Relaxed crystal structures

LiCdFeF6 (P-31c), relaxed in r2SCAN+U:
{"group": "P-31c", "cell": {"a": 5.114, "c": 9.572}, "sites": [["Li", "2c", "1/3", "2/3", 0.25], ["Cd", "2b", 0, 0, 0], ["Fe", "2d", "2/3", "1/3", 0.25], ["F", "12i", 0.0096, 0.3596, 0.6378]]}

Cs2CuFeF6 (Fm-3m), relaxed in r2SCAN+U:
{"group": "Fm-3m", "cell": {"a": 8.581}, "sites": [["Cs", "8c", 0.25, 0.25, 0.25], ["Cu", "4b", 0.5, 0.5, 0.5], ["Fe", "4a", 0, 0, 0], ["F", "24e", 0.2312, 0, 0]]}

Hg3FeF6 (R-3), relaxed in r2SCAN+U:
{"group": "R-3", "cell": {"a": 9.117, "c": 15.464}, "sites": [["Fe", "6c", 0, 0, 0.1522], ["Hg", "18f", 0.3598, -0.0162, 0.0264], ["F", "18f", 0.1043, -0.105, 0.0766], ["F", "18f", 0.1988, 0.0885, 0.2203]]}

FeAu3F6 (P-31m), relaxed in r2SCAN+U:
{"group": "P-31m", "cell": {"a": 5.739, "c": 5.538}, "sites": [["Fe", "1a", 0, 0, 0], ["Au", "3g", 0.5, 0, 0.5], ["F", "6k", 0.2813, 0, 0.1955]]}
